Relaxed structures: Pm-3m NiAl(111) on Pm-3m PdCu3(111)

7 cells of NiAl(111) on 4 of PdCu3(111), with [12-3] along [10-1]; the film is strained by −3.0% and −3.0% in the plane and +1.5% along its normal. The learned potential PET-MAD placed the film on the substrate, for up to three pairs of terminations. DFT then relaxed up to 6 Å on each side of the interface, with the rest of the substrate held and the rest of the film rigid, and the same atoms of each slab alone.

The interface (49 Al, 72 Cu, 49 Ni and 24 Pd atoms), relaxed in r2SCAN+rVV10:
194
Lattice="10.3669 0 0 -5.1834 8.978 0 0 0 36" pbc="T T F"
Pd 2.592 1.5 6.501
Pd 7.775 1.5 6.501
Pd 0 5.989 6.501
Pd 5.183 5.989 6.501
Cu -0.001 1.469 6.554
Cu 5.183 1.469 6.554
Cu -1.323 3.76 6.556
Cu 1.32 3.759 6.555
Cu 3.86 3.76 6.556
Cu 6.503 3.759 6.555
Cu -2.592 5.958 6.554
Cu 2.591 5.958 6.554
Cu -3.915 8.249 6.556
Cu -1.272 8.248 6.555
Cu 1.269 8.249 6.556
Cu 3.912 8.248 6.555
Cu 1.304 0.757 8.62
Cu 3.878 0.756 8.62
Cu 6.488 0.757 8.62
Cu 9.061 0.756 8.62
Pd 0 2.996 8.621
Cu 2.591 2.986 8.62
Pd 5.183 2.996 8.621
Cu 7.774 2.986 8.62
Cu -1.287 5.246 8.62
Cu 1.286 5.245 8.62
Cu 3.896 5.246 8.62
Cu 6.47 5.245 8.62
Pd -2.592 7.485 8.621
Cu -0.001 7.475 8.62
Pd 2.591 7.485 8.621
Cu 5.182 7.475 8.62
Pd 0.001 0.002 10.706
Cu 2.592 0 10.717
Pd 5.184 0.002 10.706
Cu 7.775 0 10.717
Cu -1.296 2.246 10.716
Cu 1.293 2.248 10.718
Cu 3.887 2.246 10.716
Cu 6.477 2.248 10.718
Pd -2.591 4.49 10.706
Cu 0 4.489 10.717
Pd 2.593 4.49 10.706
Cu 5.183 4.489 10.717
Cu -3.888 6.735 10.716
Cu -1.298 6.737 10.718
Cu 1.295 6.735 10.716
Cu 3.885 6.737 10.718
Cu -0.002 1.483 12.803
Pd 2.583 1.505 12.818
Cu 5.183 1.473 12.802
Pd 7.776 1.495 12.834
Cu 1.295 3.746 12.811
Cu 3.883 3.737 12.812
Cu 6.49 3.742 12.804
Cu -1.31 3.75 12.802
Cu -2.593 6.007 12.836
Pd 0.011 5.991 12.815
Cu 2.596 5.983 12.811
Pd 5.179 5.969 12.816
Cu -3.866 8.217 12.836
Cu -1.314 8.218 12.836
Cu 1.291 8.235 12.807
Cu 3.909 8.24 12.803
Cu 1.296 0.735 14.902
Cu 3.868 0.732 14.886
Cu 9.085 0.747 14.947
Pd -0.027 2.99 14.87
Cu 2.572 3.033 14.937
Pd 5.202 2.953 14.869
Cu 7.774 2.992 14.948
Cu 1.356 5.234 14.931
Cu 3.868 5.182 14.933
Cu 6.493 5.228 14.908
Cu -1.287 5.256 14.881
Cu 0.008 7.488 14.904
Pd 2.623 7.503 14.873
Cu 5.213 7.452 14.884
Cu 6.495 0.735 14.953
Pd -2.583 7.476 15.046
Cu 1.208 2.229 16.921
Cu 3.844 2.232 16.887
Cu 5.242 4.406 16.924
Cu 0.028 4.534 16.878
Cu 3.925 6.679 16.885
Cu 1.335 6.812 16.92
Pd 5.118 0.025 17.019
Pd -2.52 4.532 17.017
Pd 5.208 8.888 17.015
Cu 7.811 0.013 17.096
Cu 2.563 0.09 17.144
Cu 6.497 2.21 17.086
Cu 9.044 2.246 17.087
Cu 6.423 6.64 17.147
Cu -1.193 6.717 17.151
Pd 2.595 4.48 17.473
Ni 2.502 2 18.894
Ni 4.779 5.652 18.897
Ni 0.484 5.796 18.891
Ni -0.173 1.296 19.041
Al 4.411 3.353 19.046
Al 0.69 3.47 19.037
Ni 6.732 3.69 19.042
Al 2.657 6.629 19.038
Ni -2.599 7.482 18.984
Ni 1.205 8.466 19.047
Al 7.767 1.487 19.312
Al 4.1 0.282 19.391
Al -1.805 5.276 19.389
Al 5.463 7.893 19.389
Ni 2.58 4.481 20.312
Ni 1.77 0.522 20.536
Ni 5.603 1.874 20.51
Ni -1.182 3.167 20.505
Ni 6.421 5.758 20.531
Ni -0.439 7.161 20.533
Ni 3.327 8.396 20.511
Al 3.282 2.306 21.202
Al 0.348 4.962 21.202
Al 4.118 6.178 21.203
Al -0.4 1.062 21.331
Al 7.038 3.608 21.333
Al -2.598 7.476 21.333
Al 1.112 8.772 21.335
Ni 4.794 4.03 21.944
Ni 1.087 2.795 21.964
Ni 1.872 6.618 21.954
Ni 4.059 0.231 22.088
Ni 7.766 1.488 22.143
Ni -1.835 5.333 22.082
Ni 5.531 7.886 22.085
Al 2.585 4.484 22.86
Al 1.823 0.649 22.956
Al 5.529 1.936 22.954
Al -1.101 3.206 22.954
Al 6.285 5.742 22.954
Al -0.357 7.057 22.955
Al 3.317 8.308 22.956
Ni 3.313 2.351 23.707
Ni 0.371 4.912 23.707
Ni 4.064 6.179 23.709
Ni -0.393 1.064 23.777
Ni 7.031 3.615 23.78
Ni -2.599 7.476 23.763
Ni 1.108 8.768 23.78
Al 4.066 0.212 24.609
Al 7.768 1.494 24.609
Al 1.104 2.777 24.609
Al 4.806 4.059 24.609
Al -1.858 5.342 24.609
Al 1.844 6.624 24.609
Al 5.546 7.907 24.609
Ni 1.845 0.64 25.449
Ni 5.547 1.923 25.449
Ni -1.117 3.205 25.449
Ni 2.585 4.488 25.449
Ni 6.288 5.77 25.449
Ni -0.377 7.053 25.449
Ni 3.326 8.335 25.449
Al -0.376 1.067 26.277
Al 3.326 2.35 26.277
Al 7.029 3.633 26.277
Al 0.364 4.915 26.277
Al 4.067 6.198 26.277
Al -2.598 7.48 26.277
Al 1.105 8.763 26.277
Ni 4.066 0.213 27.099
Ni 7.768 1.495 27.099
Ni 1.104 2.778 27.099
Ni 4.806 4.06 27.099
Ni -1.858 5.343 27.099
Ni 1.844 6.625 27.099
Ni 5.547 7.908 27.099
Al 1.844 0.641 28.011
Al 5.546 1.923 28.011
Al -1.118 3.206 28.011
Al 2.584 4.488 28.011
Al 6.287 5.771 28.011
Al -0.377 7.054 28.011
Al 3.325 8.336 28.011
Ni -0.376 1.069 28.736
Ni 3.326 2.351 28.736
Ni 7.029 3.634 28.736
Ni 0.364 4.916 28.736
Ni 4.067 6.199 28.736
Ni -2.598 7.481 28.736
Ni 1.105 8.764 28.736
Al 4.064 0.213 29.593
Al 7.767 1.496 29.593
Al 1.102 2.779 29.593
Al 4.805 4.061 29.593
Al -1.86 5.344 29.593
Al 1.843 6.626 29.593
Al 5.545 7.909 29.593

The strained slab of Pm-3m NiAl(111) alone (49 Al and 49 Ni atoms), relaxed in r2SCAN+rVV10:
98
Lattice="10.3669 0 0 -5.1834 8.978 0 0 0 24" pbc="T T F"
Ni -0.379 1.057 6.671
Ni 3.323 2.34 6.671
Ni 7.026 3.622 6.671
Ni 0.361 4.905 6.671
Ni 4.064 6.187 6.671
Ni -2.601 7.47 6.671
Ni 1.102 8.752 6.671
Al 4.063 0.201 7.211
Al 7.765 1.484 7.211
Al 1.101 2.766 7.211
Al 4.803 4.049 7.211
Al -1.861 5.331 7.211
Al 1.841 6.614 7.211
Al 5.544 7.897 7.211
Ni 1.84 0.628 8.069
Ni 5.543 1.91 8.069
Ni -1.121 3.193 8.069
Ni 2.581 4.475 8.07
Ni 6.283 5.758 8.069
Ni -0.381 7.041 8.069
Ni 3.322 8.323 8.069
Al -0.382 1.058 8.977
Al 3.32 2.341 8.977
Al 7.023 3.623 8.977
Al 0.358 4.906 8.977
Al 4.061 6.189 8.977
Al -2.604 7.471 8.977
Al 1.099 8.754 8.977
Ni 4.062 0.205 9.775
Ni 7.764 1.488 9.775
Ni 1.1 2.771 9.775
Ni 4.802 4.053 9.775
Ni -1.862 5.336 9.775
Ni 1.84 6.618 9.775
Ni 5.543 7.901 9.775
Al 1.839 0.632 10.626
Al 5.541 1.915 10.626
Al -1.123 3.197 10.626
Al 2.579 4.48 10.626
Al 6.282 5.762 10.626
Al -0.383 7.045 10.626
Al 3.32 8.328 10.626
Ni -0.384 1.056 11.451
Ni 3.318 2.339 11.451
Ni 7.02 3.622 11.451
Ni 0.356 4.904 11.451
Ni 4.058 6.187 11.451
Ni -2.606 7.469 11.45
Ni 1.097 8.752 11.451
Al 4.058 0.209 12.311
Al 7.76 1.492 12.311
Al 1.096 2.774 12.311
Al 4.798 4.057 12.311
Al -1.866 5.339 12.311
Al 1.836 6.622 12.311
Al 5.539 7.904 12.311
Ni 1.837 0.637 13.151
Ni 5.54 1.92 13.151
Ni -1.125 3.203 13.151
Ni 2.578 4.485 13.151
Ni 6.28 5.768 13.151
Ni -0.384 7.05 13.151
Ni 3.318 8.333 13.151
Al -0.384 1.065 13.979
Al 3.318 2.348 13.979
Al 7.021 3.63 13.979
Al 0.356 4.913 13.979
Al 4.059 6.195 13.979
Al -2.606 7.478 13.979
Al 1.097 8.76 13.979
Ni 4.058 0.21 14.801
Ni 7.761 1.493 14.801
Ni 1.096 2.775 14.801
Ni 4.799 4.058 14.801
Ni -1.866 5.34 14.801
Ni 1.837 6.623 14.801
Ni 5.539 7.905 14.801
Al 1.836 0.638 15.714
Al 5.539 1.921 15.714
Al -1.126 3.203 15.714
Al 2.577 4.486 15.714
Al 6.279 5.769 15.714
Al -0.385 7.051 15.714
Al 3.317 8.334 15.714
Ni -0.384 1.066 16.438
Ni 3.319 2.349 16.438
Ni 7.021 3.631 16.438
Ni 0.357 4.914 16.438
Ni 4.059 6.196 16.438
Ni -2.605 7.479 16.438
Ni 1.097 8.761 16.438
Al 4.056 0.211 17.295
Al 7.759 1.493 17.295
Al 1.095 2.776 17.295
Al 4.797 4.059 17.295
Al -1.867 5.341 17.295
Al 1.835 6.624 17.295
Al 5.537 7.906 17.295

The interface (49 Al, 72 Cu, 49 Ni and 24 Pd atoms), relaxed in r2SCAN+rVV10:
194
Lattice="10.3669 0 0 -5.1834 8.978 0 0 0 36" pbc="T T F"
Pd 2.592 1.5 6.525
Pd 7.775 1.5 6.525
Pd 0 5.989 6.525
Pd 5.183 5.989 6.525
Cu -0.001 1.469 6.578
Cu 5.183 1.469 6.578
Cu -1.323 3.76 6.58
Cu 1.32 3.759 6.578
Cu 3.86 3.76 6.58
Cu 6.503 3.759 6.578
Cu -2.592 5.958 6.578
Cu 2.591 5.958 6.578
Cu -3.915 8.249 6.58
Cu -1.272 8.248 6.578
Cu 1.269 8.249 6.58
Cu 3.912 8.248 6.578
Cu 1.304 0.757 8.644
Cu 3.878 0.756 8.643
Cu 6.488 0.757 8.644
Cu 9.061 0.756 8.643
Pd 0 2.996 8.645
Cu 2.591 2.986 8.643
Pd 5.183 2.996 8.645
Cu 7.774 2.986 8.643
Cu -1.287 5.246 8.644
Cu 1.286 5.245 8.643
Cu 3.896 5.246 8.644
Cu 6.47 5.245 8.643
Pd -2.592 7.485 8.645
Cu -0.001 7.475 8.643
Pd 2.591 7.485 8.645
Cu 5.182 7.475 8.643
Pd 0.001 0.002 10.73
Cu 2.592 0 10.741
Pd 5.184 0.002 10.73
Cu 7.775 0 10.741
Cu -1.296 2.246 10.74
Cu 1.293 2.248 10.742
Cu 3.887 2.246 10.74
Cu 6.477 2.248 10.742
Pd -2.591 4.49 10.73
Cu 0 4.489 10.741
Pd 2.593 4.49 10.73
Cu 5.183 4.489 10.741
Cu -3.888 6.735 10.74
Cu -1.298 6.737 10.742
Cu 1.295 6.735 10.74
Cu 3.885 6.737 10.742
Cu 0.001 1.494 12.821
Cu 5.183 1.46 12.824
Pd 7.76 1.502 12.832
Cu -1.291 3.728 12.826
Cu 3.892 3.739 12.821
Cu 6.469 3.745 12.824
Cu 1.327 3.754 12.823
Cu -2.581 5.996 12.825
Pd 0.004 5.963 12.831
Pd 5.197 5.998 12.828
Cu -3.91 8.244 12.827
Cu -1.292 8.228 12.823
Pd 2.594 1.496 12.872
Cu 2.587 6.009 12.876
Cu 1.324 8.218 12.875
Cu 3.867 8.212 12.874
Cu 9.06 0.74 14.866
Pd 5.174 2.934 14.897
Pd 0.061 2.992 14.896
Cu 7.725 3.054 14.913
Cu -1.312 5.151 14.916
Cu 3.904 5.244 14.862
Cu 6.57 5.255 14.91
Pd -2.615 7.521 14.906
Cu 0.017 7.458 14.862
Cu 1.283 0.736 14.967
Cu 3.916 0.724 14.971
Cu 6.512 0.757 14.986
Cu 2.608 3.023 14.973
Cu 1.285 5.235 14.993
Cu 5.196 7.458 14.983
Pd 2.597 7.473 15.124
Cu 8.999 2.312 16.747
Cu 5.296 4.51 16.742
Cu -1.323 6.622 16.758
Pd 10.251 0.053 17.045
Pd 0.044 8.82 17.037
Cu 2.653 0.05 17.1
Cu 1.329 2.184 17.066
Cu 3.833 2.26 17.086
Pd 2.724 4.594 17.065
Cu 7.769 0.172 17.189
Cu 6.401 2.288 17.21
Cu -0.012 4.37 17.21
Cu 1.132 6.596 17.166
Cu 4.08 6.672 17.178
Cu -3.783 6.758 17.214
Pd 7.767 4.466 17.858
Al 2.573 7.437 18.937
Al 4.847 1.089 18.968
Al 8.45 2.217 18.951
Al 1.765 3.626 18.968
Al 5.48 4.982 18.954
Al -1.009 6.16 18.962
Al -4.055 8.644 18.977
Ni 2.58 1.465 19.671
Ni 9.249 0.145 19.831
Ni 6.284 2.795 19.842
Ni 0.383 7.892 19.837
Ni -0.417 3.999 19.856
Ni 3.298 5.321 19.854
Ni -3.296 6.565 19.859
Al 7.035 0.617 20.589
Al 0.364 1.867 20.552
Al 4.047 3.18 20.552
Al 7.769 4.454 20.576
Al 1.09 5.74 20.6
Al 4.81 7.011 20.599
Al -1.843 8.317 20.557
Ni 4.81 1.049 21.391
Ni 8.515 2.316 21.411
Ni 1.836 3.596 21.393
Ni 5.538 4.881 21.416
Ni -1.12 6.175 21.422
Ni 2.584 7.449 21.406
Ni -4.072 8.726 21.399
Al 2.587 1.464 22.242
Al 9.261 0.179 22.284
Al 6.289 2.746 22.288
Al -0.374 4.03 22.292
Al 3.316 5.307 22.292
Al -3.342 6.596 22.294
Al 0.362 7.891 22.288
Ni 7.04 0.609 23.096
Ni 0.374 1.896 23.082
Ni 4.066 3.163 23.078
Ni 7.768 4.455 23.087
Ni 1.098 5.752 23.101
Ni 4.8 7.012 23.104
Ni -1.868 8.307 23.085
Al 4.807 1.04 23.945
Al 8.516 2.322 23.949
Al 1.849 3.604 23.946
Al -4.078 8.739 23.947
Al 5.547 4.881 23.951
Al -1.118 6.175 23.951
Al 2.585 7.454 23.953
Ni 9.254 0.191 24.797
Ni 2.589 1.473 24.797
Ni 6.292 2.756 24.797
Ni -0.373 4.038 24.797
Ni 3.33 5.321 24.797
Ni -3.335 6.604 24.797
Ni 0.368 7.886 24.797
Al 7.031 0.618 25.645
Al 0.367 1.901 25.645
Al 4.069 3.183 25.645
Al 7.772 4.466 25.645
Al 1.107 5.748 25.645
Al 4.81 7.031 25.645
Al -1.855 8.313 25.645
Ni 4.81 1.046 26.459
Ni 8.512 2.328 26.459
Ni 1.848 3.611 26.459
Ni 5.55 4.893 26.459
Ni -1.114 6.176 26.459
Ni 2.588 7.459 26.459
Ni -4.076 8.741 26.459
Al 9.253 0.191 27.276
Al 2.588 1.474 27.276
Al 6.291 2.756 27.276
Al -0.374 4.039 27.276
Al 3.329 5.321 27.276
Al -3.336 6.604 27.276
Al 0.367 7.887 27.276
Ni 7.032 0.619 28.158
Ni 0.367 1.902 28.158
Ni 4.07 3.184 28.158
Ni 7.772 4.467 28.158
Ni 1.108 5.75 28.158
Ni 4.81 7.032 28.158
Ni -1.854 8.315 28.158
Al 4.811 1.047 29.023
Al 8.513 2.329 29.023
Al 1.849 3.612 29.023
Al 5.551 4.894 29.023
Al -1.113 6.177 29.023
Al 2.589 7.46 29.023
Al -4.075 8.742 29.023
Ni 9.255 0.191 29.576
Ni 2.59 1.474 29.576
Ni 6.293 2.756 29.576
Ni -0.372 4.039 29.576
Ni 3.331 5.321 29.576
Ni -3.334 6.604 29.576
Ni 0.369 7.887 29.576

The strained slab of Pm-3m NiAl(111) alone (49 Al and 49 Ni atoms), relaxed in r2SCAN+rVV10:
98
Lattice="10.3669 0 0 -5.1834 8.978 0 0 0 24" pbc="T T F"
Al 4.803 1.028 6.653
Al 8.506 2.311 6.653
Al 1.841 3.593 6.653
Al 5.544 4.876 6.653
Al -1.121 6.158 6.653
Al 2.582 7.441 6.653
Al -4.083 8.723 6.653
Ni 9.25 0.175 7.544
Ni 2.586 1.457 7.544
Ni 6.288 2.74 7.544
Ni -0.376 4.022 7.544
Ni 3.326 5.305 7.544
Ni -3.338 6.588 7.544
Ni 0.364 7.87 7.544
Al 7.029 0.602 8.246
Al 0.364 1.884 8.246
Al 4.067 3.167 8.246
Al 7.769 4.45 8.246
Al 1.105 5.732 8.246
Al 4.807 7.015 8.246
Al -1.857 8.297 8.246
Ni 4.807 1.028 9.139
Ni 8.509 2.311 9.139
Ni 1.845 3.594 9.139
Ni 5.547 4.876 9.139
Ni -1.117 6.159 9.139
Ni 2.585 7.441 9.139
Ni -4.079 8.724 9.139
Al 9.25 0.174 9.999
Al 2.586 1.456 9.999
Al 6.288 2.739 9.999
Al -0.376 4.021 9.999
Al 3.327 5.304 9.999
Al -3.338 6.587 9.999
Al 0.365 7.869 9.999
Ni 7.029 0.597 10.806
Ni 0.365 1.88 10.806
Ni 4.067 3.162 10.806
Ni 7.77 4.445 10.806
Ni 1.106 5.727 10.806
Ni 4.808 7.01 10.806
Ni -1.856 8.293 10.806
Al 4.807 1.03 11.666
Al 8.509 2.312 11.666
Al 1.845 3.595 11.666
Al 5.547 4.878 11.666
Al -1.117 6.16 11.666
Al 2.585 7.443 11.666
Al -4.079 8.725 11.666
Ni 9.249 0.181 12.515
Ni 2.584 1.464 12.515
Ni 6.287 2.746 12.515
Ni -0.378 4.029 12.515
Ni 3.325 5.311 12.515
Ni -3.34 6.594 12.515
Ni 0.363 7.876 12.515
Al 7.027 0.608 13.364
Al 0.362 1.891 13.364
Al 4.064 3.174 13.364
Al 7.767 4.456 13.364
Al 1.103 5.739 13.364
Al 4.805 7.021 13.364
Al -1.859 8.304 13.364
Ni 4.805 1.036 14.177
Ni 8.507 2.319 14.177
Ni 1.843 3.601 14.177
Ni 5.545 4.884 14.177
Ni -1.119 6.166 14.177
Ni 2.583 7.449 14.177
Ni -4.081 8.731 14.177
Al 9.248 0.182 14.995
Al 2.583 1.464 14.995
Al 6.286 2.747 14.995
Al -0.378 4.029 14.995
Al 3.324 5.312 14.995
Al -3.341 6.594 14.995
Al 0.362 7.877 14.995
Ni 7.027 0.61 15.876
Ni 0.362 1.892 15.876
Ni 4.065 3.175 15.876
Ni 7.767 4.457 15.876
Ni 1.103 5.74 15.876
Ni 4.805 7.022 15.876
Ni -1.859 8.305 15.876
Al 4.806 1.037 16.741
Al 8.508 2.32 16.741
Al 1.844 3.602 16.741
Al 5.546 4.885 16.741
Al -1.118 6.167 16.741
Al 2.584 7.45 16.741
Al -4.08 8.732 16.741
Ni 9.25 0.181 17.294
Ni 2.585 1.464 17.294
Ni 6.288 2.747 17.294
Ni -0.377 4.029 17.294
Ni 3.326 5.312 17.294
Ni -3.339 6.594 17.294
Ni 0.364 7.877 17.294
